Relaxed structures from a DFT study of the Sb vacancy at the intrinsic stacking fault on (111) in AlSb (F-43m)

They can include metastable forms, forms that only their symmetry keeps from distorting, and reference structures, such as a clean host or a free molecule. Many lattices were held, and may come from another functional. Learned potentials proposed many of the starting structures, and made any amorphous part.

A periodic cell with the fault and a point defect at one site (96 Al and 95 Sb atoms, charge +1), relaxed in r2SCAN:
191
Lattice="13.1117 -7.5701 0 0 15.1401 0 0 0 28.5801" pbc="T T T"
Sb 0.04 0.023 2.621
Sb 4.329 0.025 2.614
Sb 2.186 3.74 2.622
Sb 10.922 -3.782 2.661
Sb 8.735 0.009 2.656
Sb 13.107 -0.008 2.657
Sb 6.56 3.788 2.661
Sb 10.936 3.786 2.656
Sb 4.375 7.562 2.657
Sb 8.746 7.579 2.656
Sb 2.185 11.351 2.661
Sb 6.546 11.357 2.656
Al 6.541 -1.252 3.516
Al 2.186 6.294 3.518
Al 10.94 6.317 3.518
Al 8.738 -5.039 3.556
Al 13.105 -5.042 3.559
Al 10.919 -1.261 3.556
Al 4.378 2.527 3.559
Al 8.745 2.53 3.556
Al 6.563 6.309 3.556
Al 0.004 10.088 3.556
Al 4.367 10.088 3.556
Al 2.187 13.872 3.559
Sb 8.737 -5.043 6.227
Sb 2.185 -1.26 6.229
Sb 6.54 -1.252 6.199
Sb 10.922 -1.259 6.227
Sb 0.001 2.523 6.229
Sb 4.37 2.523 6.229
Sb 8.745 2.526 6.228
Sb 2.185 6.291 6.201
Sb 6.56 6.311 6.228
Sb 10.942 6.318 6.2
Sb 0 10.089 6.227
Sb 4.37 10.089 6.228
Al 10.925 -6.306 7.116
Al 8.729 -2.516 7.106
Al 13.11 -2.522 7.116
Al 2.186 1.262 7.123
Al 6.558 1.264 7.116
Al 10.927 1.262 7.125
Al 4.373 5.048 7.116
Al 8.753 5.054 7.107
Al 2.185 8.819 7.107
Al 6.556 8.832 7.125
Al 0.001 12.615 7.116
Al 4.37 12.615 7.117
Sb 10.926 -6.309 9.79
Sb 4.371 -2.523 9.791
Sb 8.735 -2.52 9.784
Sb 2.185 1.262 9.795
Sb 6.556 1.261 9.79
Sb 10.926 1.262 9.798
Sb 0 5.048 9.791
Sb 4.37 5.048 9.79
Sb 8.747 5.05 9.784
Sb 2.185 8.826 9.784
Sb 6.556 8.832 9.798
Sb -0.001 12.617 9.79
Al 6.556 -3.783 10.694
Al 10.923 -3.783 10.683
Al -0.001 0 10.691
Al 4.371 0 10.691
Al 8.74 0 10.693
Al 2.185 3.786 10.691
Al 6.559 3.787 10.683
Al 10.926 3.787 10.693
Al 0.001 7.57 10.694
Al 4.37 7.57 10.693
Al 8.742 7.57 10.693
Al 2.185 11.352 10.683
Sb 6.557 -3.783 13.382
Sb 10.926 -3.785 13.373
Sb -0.001 0 13.379
Sb 4.371 0 13.379
Sb 8.74 -0.002 13.382
Sb 2.185 3.786 13.379
Sb 6.556 3.785 13.374
Sb 10.925 3.787 13.382
Sb 0.002 7.57 13.382
Sb 4.368 7.57 13.382
Sb 8.742 7.568 13.382
Sb 2.185 11.355 13.374
Al 10.926 -6.307 14.279
Al 8.744 -2.525 14.284
Al 13.11 -2.525 14.279
Al 2.185 1.262 14.277
Al 6.555 1.263 14.279
Al 10.926 1.262 14.276
Al 4.371 5.045 14.279
Al 8.737 5.045 14.284
Al 2.185 8.835 14.284
Al 6.555 8.832 14.276
Al 0.001 12.616 14.279
Al 4.369 12.616 14.279
Sb 10.927 -6.309 16.97
Sb 4.371 -2.522 16.97
Sb 8.75 -2.528 16.976
Sb 2.186 1.262 16.967
Sb 6.556 1.261 16.97
Sb 10.927 1.262 16.965
Sb 0.001 5.047 16.97
Sb 4.37 5.047 16.97
Sb 8.733 5.042 16.975
Sb 2.186 8.841 16.975
Sb 6.556 8.832 16.965
Sb 0 12.618 16.97
Al 6.559 -3.786 17.858
Al 10.937 -3.791 17.875
Al 0.002 0.001 17.86
Al 4.369 0.001 17.86
Al 8.743 -0.001 17.858
Al 2.186 3.783 17.86
Al 6.547 3.78 17.875
Al 10.925 3.784 17.858
Al 0.001 7.573 17.858
Al 4.371 7.573 17.858
Al 8.74 7.569 17.858
Al 2.186 11.367 17.875
Sb 6.56 -3.786 20.536
Sb 4.373 -0.001 20.544
Sb 8.744 -0.003 20.536
Sb 2.186 3.787 20.544
Sb 10.923 3.783 20.536
Sb 0.001 7.574 20.536
Sb 4.37 7.574 20.536
Sb 8.738 7.568 20.536
Sb 13.11 7.569 20.544
Sb 10.942 -3.794 20.563
Sb 6.541 3.776 20.562
Sb 2.185 11.372 20.562
Al 6.561 -1.265 21.424
Al 10.931 -1.261 21.426
Al 2.186 -1.234 21.45
Al 8.739 2.519 21.427
Al 13.11 2.527 21.426
Al 2.186 6.315 21.423
Al 6.552 6.309 21.426
Al 10.921 6.305 21.423
Al 4.373 10.097 21.426
Al 8.744 10.09 21.426
Al 0.025 2.509 21.451
Al 4.347 2.51 21.45
Sb 8.74 -5.047 24.105
Sb 6.558 -1.263 24.101
Sb 10.926 -1.261 24.105
Sb 8.743 2.523 24.105
Sb 2.185 6.311 24.101
Sb 6.557 6.31 24.105
Sb 10.924 6.307 24.1
Sb -0.001 10.092 24.105
Sb 4.371 10.092 24.105
Sb 2.186 -1.241 24.159
Sb 0.02 2.511 24.162
Sb 4.353 2.512 24.16
Al 4.377 -2.527 24.991
Al 8.742 -2.524 24.991
Al 6.562 1.258 24.991
Al 10.927 1.261 24.997
Al 8.741 5.046 24.991
Al 13.105 5.043 24.989
Al 0.001 5.053 24.989
Al 4.37 5.054 24.989
Al 2.186 8.833 24.99
Al 6.556 8.832 24.997
Al 10.921 8.828 24.989
Al 2.188 1.259 25.122
Sb 10.978 -6.295 27.662
Sb 4.333 -2.481 27.663
Sb 8.734 -2.518 27.666
Sb 6.501 1.274 27.663
Sb 10.926 1.26 27.673
Sb 0.014 4.996 27.662
Sb 4.36 4.998 27.662
Sb 8.75 5.052 27.666
Sb 2.185 8.823 27.666
Sb 6.555 8.835 27.673
Sb 0.037 12.652 27.661
Al 0.092 0.05 28.525
Al 4.259 0.065 28.515
Al 2.189 3.684 28.527
Al 6.54 -3.761 28.57
Al 10.918 -3.78 28.572
Al 8.714 0.003 28.569
Al 6.566 3.79 28.571
Al 10.94 3.805 28.569
Al 0.011 7.548 28.57
Al 4.361 7.55 28.57
Al 8.765 7.573 28.569
Al 2.187 11.345 28.571

A periodic cell with the fault and a point defect at one site (96 Al and 95 Sb atoms, charge +1), relaxed in r2SCAN:
191
Lattice="13.1117 -7.5701 0 0 15.1401 0 0 0 28.5801" pbc="T T T"
Sb 6.56 -3.785 2.659
Sb 10.926 -3.781 2.658
Sb 0 0.001 2.657
Sb 4.374 0.001 2.659
Sb 8.741 0.002 2.652
Sb 2.187 3.789 2.658
Sb 6.553 3.785 2.659
Sb 10.925 3.784 2.659
Sb 0.001 7.575 2.659
Sb 4.371 7.571 2.652
Sb 8.739 7.571 2.659
Sb 2.188 11.354 2.659
Al 8.745 -5.047 3.548
Al 2.187 -1.261 3.54
Al 6.56 -1.261 3.545
Al 10.926 -1.256 3.544
Al 0.001 2.526 3.539
Al 4.368 2.523 3.548
Al 8.738 2.522 3.545
Al 2.187 6.314 3.544
Al 6.553 6.309 3.545
Al 10.926 6.309 3.54
Al 0.001 10.099 3.549
Al 4.375 10.092 3.545
Sb 8.738 -5.043 6.233
Sb 2.192 -1.264 6.224
Sb 6.563 -1.262 6.225
Sb 10.925 -1.253 6.224
Sb 0 2.532 6.223
Sb 4.374 2.527 6.232
Sb 8.735 2.521 6.226
Sb 2.187 6.316 6.224
Sb 6.549 6.307 6.226
Sb 10.921 6.307 6.225
Sb 0 10.092 6.234
Sb 4.377 10.09 6.226
Al 10.931 -6.308 7.095
Al 4.381 -2.527 7.107
Al 8.749 -2.519 7.122
Al 2.182 1.262 7.094
Al 6.554 1.256 7.125
Al 10.921 1.268 7.122
Al 8.732 5.043 7.108
Al 0 5.059 7.106
Al 4.364 5.051 7.124
Al 2.192 8.838 7.122
Al 6.559 8.826 7.124
Al 0.001 12.623 7.096
Sb 10.882 -6.279 9.803
Sb 4.387 -2.529 9.784
Sb 8.748 -2.52 9.802
Sb 2.232 1.291 9.801
Sb 6.552 1.256 9.805
Sb 10.921 1.268 9.802
Sb 4.363 5.05 9.803
Sb 8.726 5.041 9.785
Sb 0.001 5.066 9.782
Sb 2.191 8.837 9.802
Sb 6.56 8.826 9.804
Sb 0 12.57 9.806
Al 0.001 0.007 10.351
Al 6.569 -3.79 10.696
Al 10.944 -3.752 10.71
Al 4.386 -0.027 10.716
Al 8.74 0.002 10.708
Al 2.168 3.817 10.713
Al 6.544 3.78 10.697
Al 10.894 3.786 10.707
Al 8.727 7.543 10.715
Al 0 7.586 10.695
Al 4.372 7.571 10.708
Al 2.22 11.356 10.706
Sb 10.982 -3.86 13.389
Sb 6.568 -3.789 13.378
Sb 4.252 0.005 13.394
Sb 8.735 -0.001 13.394
Sb 2.131 3.701 13.391
Sb 6.545 3.781 13.379
Sb 10.963 3.867 13.388
Sb 0.001 7.588 13.377
Sb 4.377 7.57 13.394
Sb 8.857 7.574 13.394
Sb 2.154 11.435 13.386
Al 11.17 -6.422 14.274
Al 8.773 -2.558 14.287
Al 4.383 -2.519 14.282
Al 1.922 1.13 14.267
Al 6.5 1.254 14.285
Al 10.938 1.302 14.287
Al 4.338 5.009 14.286
Al 8.732 5.05 14.284
Al 0.003 5.061 14.279
Al 6.61 8.824 14.286
Al 2.176 8.872 14.288
Al 0.005 12.803 14.296
Sb 2.15 1.244 16.947
Sb 10.964 -6.326 16.953
Sb 4.387 -2.529 16.963
Sb 8.754 -2.53 16.966
Sb 6.543 1.256 16.964
Sb 10.927 1.275 16.966
Sb 4.359 5.039 16.965
Sb 8.727 5.041 16.964
Sb 0.001 5.065 16.96
Sb 2.186 8.846 16.967
Sb 6.57 8.827 16.965
Sb 0.002 12.657 16.969
Al 4.356 -0.009 17.847
Al 2.169 3.78 17.848
Al 8.756 7.561 17.849
Al 6.57 -3.791 17.865
Al 10.945 -3.788 17.85
Al 0.003 0.009 17.944
Al 8.74 0.001 17.853
Al 6.543 3.779 17.864
Al 10.92 3.8 17.853
Al 0.001 7.585 17.865
Al 4.373 7.57 17.853
Al 2.195 11.37 17.854
Sb 6.559 -3.785 20.535
Sb 10.931 -3.791 20.526
Sb 4.362 0.003 20.524
Sb 8.742 0.001 20.526
Sb 2.183 3.779 20.524
Sb 6.555 3.785 20.534
Sb 10.931 3.792 20.528
Sb 0.001 7.573 20.535
Sb 4.372 7.571 20.527
Sb 8.75 7.573 20.525
Sb 2.183 11.362 20.529
Sb 0.001 0 20.595
Al 8.745 -5.046 21.424
Al 2.195 -1.264 21.446
Al 6.553 -1.258 21.417
Al 10.927 -1.264 21.418
Al 0.001 2.533 21.445
Al 4.369 2.524 21.424
Al 8.744 2.525 21.419
Al 2.187 6.306 21.417
Al 6.56 6.312 21.418
Al 10.919 6.305 21.445
Al 0.001 10.097 21.425
Al 4.37 10.095 21.419
Sb 8.743 -5.046 24.099
Sb 2.19 -1.263 24.117
Sb 6.555 -1.26 24.094
Sb 10.927 -1.261 24.095
Sb 0.001 2.529 24.116
Sb 4.37 2.524 24.099
Sb 8.743 2.525 24.096
Sb 2.186 6.308 24.095
Sb 6.558 6.31 24.095
Sb 10.923 6.307 24.116
Sb 0.001 10.096 24.1
Sb 4.371 10.095 24.096
Al 10.926 -6.306 24.998
Al 4.376 -2.524 24.998
Al 8.741 -2.521 24.986
Al 2.188 1.264 24.998
Al 6.557 1.263 24.987
Al 10.927 1.263 24.987
Al 4.372 5.049 24.986
Al 8.737 5.045 24.998
Al 0.001 5.054 24.997
Al 2.187 8.832 24.987
Al 6.557 8.833 24.987
Al 0.001 12.617 24.998
Sb 10.926 -6.306 27.674
Sb 4.375 -2.524 27.674
Sb 8.742 -2.522 27.664
Sb 2.187 1.264 27.674
Sb 6.556 1.263 27.665
Sb 10.927 1.263 27.665
Sb 4.371 5.048 27.665
Sb 8.739 5.046 27.674
Sb 0.001 5.052 27.674
Sb 2.186 8.833 27.665
Sb 6.557 8.833 27.665
Sb 0.001 12.617 27.674
Al 6.561 -3.786 28.56
Al 10.926 -3.781 28.558
Al 0.001 0.002 28.558
Al 4.373 0.001 28.559
Al 8.742 0.002 28.553
Al 2.187 3.789 28.558
Al 6.553 3.785 28.56
Al 10.926 3.785 28.559
Al 0.001 7.576 28.56
Al 4.372 7.572 28.553
Al 8.74 7.571 28.559
Al 2.188 11.355 28.559

A periodic cell with the fault and a point defect at one site (96 Al and 95 Sb atoms, charge +1), relaxed in r2SCAN:
191
Lattice="13.1117 -7.5701 0 0 15.1401 0 0 0 28.5801" pbc="T T T"
Sb 6.569 -3.791 2.664
Sb 10.927 -3.786 2.651
Sb 0.007 -0.002 2.659
Sb 4.377 -0.005 2.663
Sb 8.752 -0.009 2.664
Sb 2.19 3.779 2.659
Sb 6.561 3.777 2.658
Sb 10.936 3.784 2.663
Sb 0.008 7.57 2.672
Sb 4.375 7.561 2.663
Sb 8.744 7.562 2.672
Sb 2.194 11.354 2.658
Al 0.002 2.521 3.549
Al 8.75 2.516 3.548
Al 4.381 10.088 3.549
Al 8.755 -5.055 3.564
Al 2.193 -1.265 3.555
Al 6.565 -1.268 3.554
Al 10.94 -1.271 3.564
Al 4.377 2.518 3.555
Al 2.192 6.299 3.558
Al 6.558 6.296 3.561
Al 10.937 6.306 3.558
Al 0.011 10.097 3.561
Sb 8.777 -5.069 6.247
Sb 2.206 -1.272 6.236
Sb 6.58 -1.276 6.232
Sb 10.963 -1.283 6.246
Sb 0.019 2.511 6.233
Sb 4.389 2.51 6.235
Sb 8.763 2.507 6.227
Sb 2.203 6.293 6.237
Sb 6.564 6.285 6.242
Sb 10.948 6.299 6.237
Sb 0.024 10.097 6.242
Sb 4.394 10.082 6.227
Al 4.394 -2.535 7.122
Al 8.769 -2.54 7.118
Al 6.577 1.246 7.122
Al 10.954 1.248 7.114
Al 2.204 1.25 7.121
Al 4.376 5.024 7.147
Al 8.763 5.032 7.113
Al 2.208 8.82 7.113
Al 6.58 8.814 7.114
Al 0.022 12.622 7.147
Al 10.966 -6.329 7.156
Al 0.037 5.021 7.156
Sb 10.998 -6.342 9.85
Sb 4.4 -2.542 9.802
Sb 8.778 -2.545 9.793
Sb 2.221 1.24 9.805
Sb 6.585 1.244 9.802
Sb 10.967 1.241 9.79
Sb 0.064 5 9.849
Sb 4.373 5.011 9.836
Sb 8.775 5.029 9.789
Sb 2.217 8.811 9.789
Sb 6.593 8.806 9.79
Sb 0.031 12.631 9.835
Al 10.961 -3.805 10.703
Al 4.396 -0.016 10.697
Al 8.779 -0.019 10.675
Al 6.588 3.775 10.681
Al 10.96 3.766 10.683
Al 0.039 7.542 10.687
Al 4.403 7.55 10.683
Al 8.784 7.55 10.687
Al 2.21 11.331 10.681
Al 6.591 11.331 10.675
Al 0.089 -0.001 10.815
Al 2.23 3.707 10.815
Sb 10.968 -3.81 13.395
Sb 4.442 -0.042 13.392
Sb 8.802 -0.023 13.36
Sb 6.587 3.775 13.366
Sb 10.958 3.758 13.371
Sb 0.058 7.527 13.378
Sb 8.807 7.54 13.378
Sb 4.41 7.555 13.372
Sb 2.209 11.331 13.366
Sb 6.606 11.313 13.361
Sb 0.202 0.038 13.56
Sb 2.253 3.589 13.561
Al 6.625 1.249 14.243
Al 4.387 5.03 14.245
Al 0.022 12.608 14.245
Al 4.416 12.561 14.243
Al 11.009 -6.346 14.253
Al 8.772 -2.542 14.264
Al 10.979 1.23 14.262
Al 0.073 4.992 14.253
Al 8.773 5.02 14.266
Al 2.223 8.816 14.266
Al 6.608 8.8 14.262
Al 2.46 1.1 14.83
Sb 10.882 -6.263 16.943
Sb 13.05 -2.509 16.943
Sb 4.323 -2.45 16.915
Sb 6.468 1.265 16.915
Sb 10.874 1.257 16.95
Sb 4.437 5.076 16.939
Sb 6.533 8.879 16.95
Sb 0.008 12.545 16.939
Sb 8.72 -2.511 16.952
Sb 8.732 5.06 16.956
Sb 2.169 8.832 16.956
Al 3.991 0.219 17.36
Al 6.508 -3.721 17.847
Al 8.662 0.01 17.847
Al 10.882 -3.76 17.908
Al 13.077 0.038 17.871
Al 6.577 3.757 17.871
Al 10.889 3.772 17.874
Al 4.363 7.609 17.875
Al 8.69 7.579 17.871
Al 2.22 11.35 17.871
Al 2.191 4.229 18.003
Al 12.731 7.343 18.001
Sb 4.238 0.076 20.212
Sb 6.505 -3.747 20.515
Sb 8.683 0.025 20.515
Sb 13.069 0.02 20.539
Sb 6.534 3.797 20.537
Sb 10.9 3.796 20.543
Sb 4.348 7.587 20.543
Sb 8.702 7.597 20.538
Sb 2.164 11.367 20.537
Sb 13.096 -7.55 20.588
Sb 10.869 -3.752 20.561
Sb 2.16 3.789 20.588
Al 6.421 -1.184 21.294
Al 13.043 -5.007 21.443
Al 2.218 -1.236 21.386
Al 10.87 -1.223 21.437
Al 4.365 2.482 21.386
Al 8.712 2.535 21.438
Al 13.09 2.544 21.439
Al 6.527 6.317 21.439
Al 10.868 6.314 21.444
Al 2.151 6.356 21.445
Al 4.346 10.113 21.438
Al 8.679 10.123 21.437
Sb 6.492 -1.226 24.004
Sb 13.092 -5.036 24.111
Sb 2.178 -1.244 24.068
Sb 10.894 -1.243 24.105
Sb 4.351 2.52 24.068
Sb 8.721 2.531 24.109
Sb 13.094 2.534 24.109
Sb 2.162 6.318 24.113
Sb 6.537 6.317 24.109
Sb 10.906 6.323 24.113
Sb 4.353 10.106 24.109
Sb 8.708 10.111 24.105
Al 10.898 -6.29 25.001
Al 4.356 -2.503 24.985
Al 8.681 -2.489 24.953
Al 13.081 -2.508 25.001
Al 2.175 1.268 24.99
Al 6.531 1.264 24.985
Al 10.908 1.277 25.008
Al 4.353 5.043 24.982
Al 8.721 5.053 25.005
Al 13.106 5.064 24.982
Al 2.17 8.846 25.005
Al 6.533 8.84 25.008
Sb 8.716 -2.51 27.639
Sb 10.915 -6.303 27.674
Sb 4.367 -2.516 27.663
Sb 13.1 -2.517 27.674
Sb 2.18 1.264 27.665
Sb 6.547 1.26 27.663
Sb 10.92 1.267 27.68
Sb 4.362 5.042 27.66
Sb 8.735 5.05 27.678
Sb 13.11 5.056 27.66
Sb 2.179 8.834 27.678
Sb 6.547 8.834 27.68
Al 10.905 -3.773 28.55
Al 13.106 -7.564 28.562
Al 6.55 -3.78 28.565
Al 4.365 0.003 28.566
Al 8.733 0.001 28.565
Al 13.106 0.005 28.575
Al 2.177 3.786 28.562
Al 6.548 3.783 28.56
Al 10.927 3.792 28.565
Al 4.364 7.565 28.565
Al 8.733 7.572 28.575
Al 2.183 11.362 28.56

A periodic cell with the fault and a point defect at one site (96 Al and 95 Sb atoms, charge +1), relaxed in r2SCAN:
191
Lattice="13.1117 -7.5701 0 0 15.1401 0 0 0 28.5801" pbc="T T T"
Sb 10.918 -3.785 2.671
Sb 4.372 -0.005 2.657
Sb 8.743 -0.003 2.663
Sb 13.107 0.005 2.666
Sb 2.181 3.79 2.658
Sb 6.554 3.784 2.673
Sb 10.919 3.78 2.664
Sb 4.367 7.573 2.665
Sb 8.73 7.565 2.666
Sb 13.101 7.565 2.657
Sb 6.556 11.348 2.663
Sb 2.181 11.351 2.672
Al 2.181 -1.256 3.53
Al 6.559 -1.268 3.541
Al 0 2.519 3.528
Al 4.361 2.518 3.531
Al 2.181 6.315 3.549
Al 10.915 6.303 3.547
Al 10.929 -1.261 3.562
Al 8.737 2.516 3.561
Al 13.103 2.528 3.564
Al 6.544 6.308 3.565
Al 4.372 10.095 3.561
Al 8.738 10.085 3.562
Sb 13.064 -5.021 6.234
Sb 6.562 -1.268 6.218
Sb 10.927 -1.258 6.243
Sb 4.404 2.547 6.239
Sb 8.739 2.522 6.242
Sb 13.107 2.53 6.246
Sb 2.182 6.315 6.226
Sb 6.545 6.307 6.246
Sb 10.917 6.305 6.224
Sb 4.369 10.094 6.241
Sb 8.736 10.09 6.242
Sb 2.181 13.836 6.238
Al 2.176 1.267 6.809
Al 4.394 -2.525 7.13
Al 8.743 -2.526 7.125
Al 6.568 1.24 7.129
Al 10.925 1.264 7.141
Al 8.734 5.047 7.127
Al 13.084 5.049 7.15
Al 0.006 5.071 7.145
Al 2.181 8.835 7.126
Al 6.552 8.83 7.141
Al 10.907 8.812 7.142
Al 4.354 5.068 7.152
Sb 11.015 -6.297 9.809
Sb 4.325 -2.464 9.802
Sb 8.724 -2.511 9.795
Sb 6.491 1.279 9.801
Sb 10.941 1.272 9.815
Sb 4.287 4.934 9.819
Sb 0.048 4.959 9.812
Sb 8.752 5.056 9.797
Sb 2.185 8.823 9.797
Sb 6.549 8.82 9.815
Sb 0.057 12.743 9.818
Al 6.533 -3.764 10.708
Al 10.915 -3.772 10.686
Al 8.717 0.013 10.707
Al 4.281 0.063 10.735
Al 0.234 0.192 10.688
Al 2.146 3.448 10.675
Al 6.553 3.804 10.693
Al 10.966 3.837 10.703
Al 0.022 7.524 10.705
Al 4.344 7.511 10.703
Al 8.786 7.579 10.704
Al 2.173 11.354 10.694
Sb 6.55 -3.775 13.385
Sb 10.914 -3.771 13.37
Sb 0.036 0.031 13.366
Sb 4.34 0.025 13.399
Sb 8.736 0.011 13.384
Sb 2.183 3.748 13.355
Sb 6.57 3.799 13.375
Sb 10.94 3.8 13.382
Sb 0.005 7.561 13.382
Sb 4.37 7.56 13.381
Sb 8.756 7.581 13.382
Sb 2.186 11.346 13.376
Al 10.94 -6.289 14.27
Al 8.735 -2.512 14.289
Al 6.556 1.282 14.277
Al 10.933 1.268 14.277
Al -0.001 5.033 14.268
Al 4.37 5.033 14.266
Al 8.753 5.058 14.287
Al 2.187 8.824 14.287
Al 6.558 8.833 14.278
Al 0.017 12.632 14.268
Al 4.359 12.617 14.278
Al 2.176 1.278 14.367
Sb 10.936 -6.303 16.958
Sb 4.372 -2.512 16.963
Sb 8.745 -2.517 16.97
Sb 2.189 1.267 17.029
Sb 6.555 1.268 16.963
Sb 10.931 1.269 16.963
Sb 0.008 5.047 16.956
Sb 4.366 5.047 16.955
Sb 8.743 5.053 16.969
Sb 2.188 8.839 16.969
Sb 6.558 8.836 16.963
Sb 0.005 12.632 16.957
Al 13.106 -7.567 17.881
Al 6.558 -3.78 17.86
Al 10.934 -3.78 17.859
Al 4.383 0.001 17.882
Al 8.745 0.008 17.859
Al 2.187 3.801 17.881
Al 6.554 3.792 17.859
Al 10.933 3.794 17.857
Al 0.004 7.573 17.857
Al 4.373 7.572 17.856
Al 8.747 7.578 17.858
Al 2.186 11.366 17.859
Sb 6.556 -3.78 20.535
Sb 10.928 -3.78 20.534
Sb 8.742 0.006 20.535
Sb 6.556 3.791 20.534
Sb 10.929 3.791 20.533
Sb 0.001 7.573 20.533
Sb 4.372 7.573 20.533
Sb 8.744 7.576 20.534
Sb 2.186 11.361 20.534
Sb 13.109 -7.567 20.552
Sb 4.377 0.002 20.552
Sb 2.187 3.795 20.552
Al 8.743 -5.041 21.425
Al 2.186 -1.259 21.433
Al 6.562 -1.26 21.435
Al 10.928 -1.257 21.425
Al -0.001 2.53 21.433
Al 4.374 2.53 21.433
Al 8.743 2.53 21.424
Al 2.187 6.319 21.435
Al 6.558 6.314 21.425
Al 10.923 6.311 21.435
Al 0.001 10.097 21.425
Al 4.371 10.097 21.424
Sb 8.74 -5.045 24.103
Sb 13.109 -5.044 24.11
Sb 2.184 -1.261 24.109
Sb 6.558 -1.261 24.112
Sb 10.925 -1.26 24.103
Sb 4.371 2.526 24.109
Sb 8.74 2.526 24.103
Sb 2.184 6.314 24.112
Sb 6.555 6.31 24.103
Sb 10.922 6.309 24.112
Sb -0.001 10.095 24.103
Sb 4.369 10.095 24.103
Al 10.923 -6.306 24.997
Al 4.37 -2.523 24.996
Al 8.744 -2.523 24.998
Al 13.11 -2.52 24.997
Al 2.184 1.264 24.993
Al 6.557 1.264 24.996
Al 10.925 1.264 24.992
Al 8.737 5.047 24.999
Al 13.11 5.047 24.996
Al 4.371 5.05 24.996
Al 2.184 8.837 24.999
Al 6.555 8.834 24.992
Sb 8.74 -2.526 27.678
Sb 13.107 -2.521 27.677
Sb 2.182 1.261 27.672
Sb 6.556 1.261 27.676
Sb 10.924 1.261 27.671
Sb 4.369 5.048 27.676
Sb 8.736 5.044 27.679
Sb 13.107 5.043 27.676
Sb 2.182 8.834 27.679
Sb 6.553 8.83 27.671
Sb 10.92 8.83 27.677
Sb 4.369 12.614 27.676
Al 10.926 -3.787 28.567
Al 4.368 -0.001 28.554
Al 8.742 -0.002 28.563
Al 13.108 0.003 28.565
Al 2.183 3.785 28.555
Al 6.55 3.783 28.568
Al 10.921 3.781 28.564
Al 4.369 7.572 28.565
Al 8.734 7.568 28.565
Al 13.108 7.569 28.554
Al 2.182 11.358 28.567
Al 6.555 11.351 28.563
